Relaxed structures from a DFT study of Mo(cyclo[CCHCHCHCHCH]) adsorbed on Si-terminated Mo3Si(110)

They can include metastable forms and reference structures, such as a clean host or a free molecule. Learned potentials proposed many of the starting structures, and made any amorphous part.

A slab (C6H5Mo49Si24), relaxed in rev-vdW-DF2 with the first 32 atoms held:
84
Lattice="11.9807 0 0 -3.9936 11.2955 0 0 0 22.5" pbc="T T F"
Si 5.99 0 6
Si 9.984 1.412 6
Si 1.997 2.824 6
Si 5.99 4.236 6
Si -1.997 5.648 6
Si 1.997 7.06 6
Si 5.99 8.472 6
Si -1.997 9.884 6
Mo 0.499 0.706 6.865
Mo 3.494 0.706 6.865
Mo -0.499 3.53 6.865
Mo 8.486 3.53 6.865
Mo 4.493 6.354 6.865
Mo 7.488 6.354 6.865
Mo 0.499 9.178 6.865
Mo 3.494 9.178 6.865
Mo 7.987 0.706 7.729
Mo 5.99 2.118 7.729
Mo 3.994 3.53 7.729
Mo 1.997 4.942 7.729
Mo 0 6.354 7.729
Mo -1.997 7.766 7.729
Mo 7.987 9.178 7.729
Mo 5.99 10.589 7.729
Mo 1.498 2.118 8.594
Mo 10.483 2.118 8.594
Mo 6.489 4.942 8.594
Mo 9.485 4.942 8.594
Mo 2.496 7.766 8.594
Mo 5.491 7.766 8.594
Mo -1.498 10.589 8.594
Mo 1.498 10.589 8.594
Si 0.015 0.015 9.43
Si 3.995 1.402 9.423
Si 7.999 2.839 9.442
Si -0.01 4.224 9.435
Si 3.998 5.653 9.439
Si 7.992 7.046 9.442
Si 0.008 8.488 9.435
Si 3.988 9.889 9.447
Mo 6.554 0.796 10.312
Mo 5.436 3.439 10.321
Mo 2.559 3.609 10.335
Mo 1.433 6.28 10.313
Mo -1.442 6.436 10.315
Mo 6.531 9.219 10.273
Mo 9.47 0.638 10.368
Mo -2.549 9.12 10.361
Mo 2.018 0.721 11.11
Mo 0.009 2.142 11.138
Mo 9.992 3.531 11.181
Mo 7.983 4.933 11.162
Mo 5.987 6.344 11.161
Mo 3.988 7.759 11.154
Mo 1.999 9.177 11.158
Mo 0.019 10.605 11.153
Mo 7.534 10.643 12.021
Mo 4.449 2.037 12.116
Mo 7.533 2.169 12.11
Mo 0.452 4.908 12.086
Mo 3.537 5.017 12.099
Mo 8.428 7.698 12.084
Mo -0.475 7.858 12.101
Mo 4.467 10.532 12.074
Si 6.051 0.057 12.689
Si 2.05 2.924 12.733
Si 5.939 4.165 12.692
Si -1.957 5.727 12.691
Si 1.937 7.01 12.687
Si 6.032 8.528 12.68
Si -2.02 9.878 12.793
Si 9.926 1.425 12.867
Mo 1.059 0.845 13.712
C 10.962 1.321 14.493
H -0.417 3.419 14.611
H 6.679 10.458 14.721
C -0.186 2.4 14.934
C 11.314 0.009 14.977
C 1.009 2.166 15.666
C -3.465 11.067 15.709
H 1.652 3.012 15.912
C 1.403 0.849 16.019
H -3.202 10.048 15.991
H 2.338 0.672 16.547

A slab (C6H5Mo49Si24), relaxed in rev-vdW-DF2 with the first 32 atoms held:
84
Lattice="11.9807 0 0 -3.9936 11.2955 0 0 0 22.5" pbc="T T F"
Si 5.99 0 6
Si 9.984 1.412 6
Si 1.997 2.824 6
Si 5.99 4.236 6
Si -1.997 5.648 6
Si 1.997 7.06 6
Si 5.99 8.472 6
Si -1.997 9.884 6
Mo 0.499 0.706 6.865
Mo 3.494 0.706 6.865
Mo -0.499 3.53 6.865
Mo 8.486 3.53 6.865
Mo 4.493 6.354 6.865
Mo 7.488 6.354 6.865
Mo 0.499 9.178 6.865
Mo 3.494 9.178 6.865
Mo 7.987 0.706 7.729
Mo 5.99 2.118 7.729
Mo 3.994 3.53 7.729
Mo 1.997 4.942 7.729
Mo 0 6.354 7.729
Mo -1.997 7.766 7.729
Mo 7.987 9.178 7.729
Mo 5.99 10.589 7.729
Mo 1.498 2.118 8.594
Mo 10.483 2.118 8.594
Mo 6.489 4.942 8.594
Mo 9.485 4.942 8.594
Mo 2.496 7.766 8.594
Mo 5.491 7.766 8.594
Mo -1.498 10.589 8.594
Mo 1.498 10.589 8.594
Si 0.017 -0.001 9.432
Si 3.993 1.388 9.439
Si 7.98 2.84 9.432
Si 0.001 4.237 9.439
Si 4.004 5.654 9.429
Si 7.965 7.05 9.439
Si 0.003 8.484 9.429
Si 3.974 9.856 9.461
Mo 9.46 0.67 10.251
Mo 5.436 3.431 10.316
Mo 2.564 3.594 10.306
Mo -1.46 6.439 10.306
Mo -2.57 9.092 10.316
Mo 6.563 0.755 10.357
Mo 1.445 6.279 10.354
Mo 6.512 9.262 10.356
Mo 0.018 2.126 11.145
Mo 9.985 3.549 11.145
Mo 2.006 0.704 11.157
Mo 7.982 4.949 11.157
Mo 5.971 6.343 11.165
Mo 3.965 7.713 11.178
Mo 1.958 9.133 11.178
Mo -0.002 10.568 11.165
Mo 4.478 2.01 12.115
Mo 7.559 2.188 12.073
Mo 0.432 4.846 12.073
Mo 3.53 4.968 12.074
Mo 8.391 7.715 12.114
Mo -0.487 7.808 12.074
Mo 4.483 10.573 12.058
Mo 7.531 10.68 12.073
Si 9.963 1.382 12.676
Si 2.059 2.871 12.687
Si 5.943 4.158 12.687
Si -1.973 5.722 12.687
Si -2.055 9.814 12.687
Si 5.955 8.547 12.778
Si 2.082 11.284 12.778
Si 1.901 6.928 12.882
Mo 3.438 9.084 13.724
C 2.278 7.456 14.675
H 4.147 6.309 14.804
H 0.592 8.857 14.824
C 3.636 7.23 15.095
C 1.631 8.666 15.106
C 4.377 8.267 15.714
C 2.38 9.7 15.723
H 5.434 8.117 15.941
C 3.769 9.526 15.982
H 1.901 10.652 15.955
H 4.356 10.341 16.403
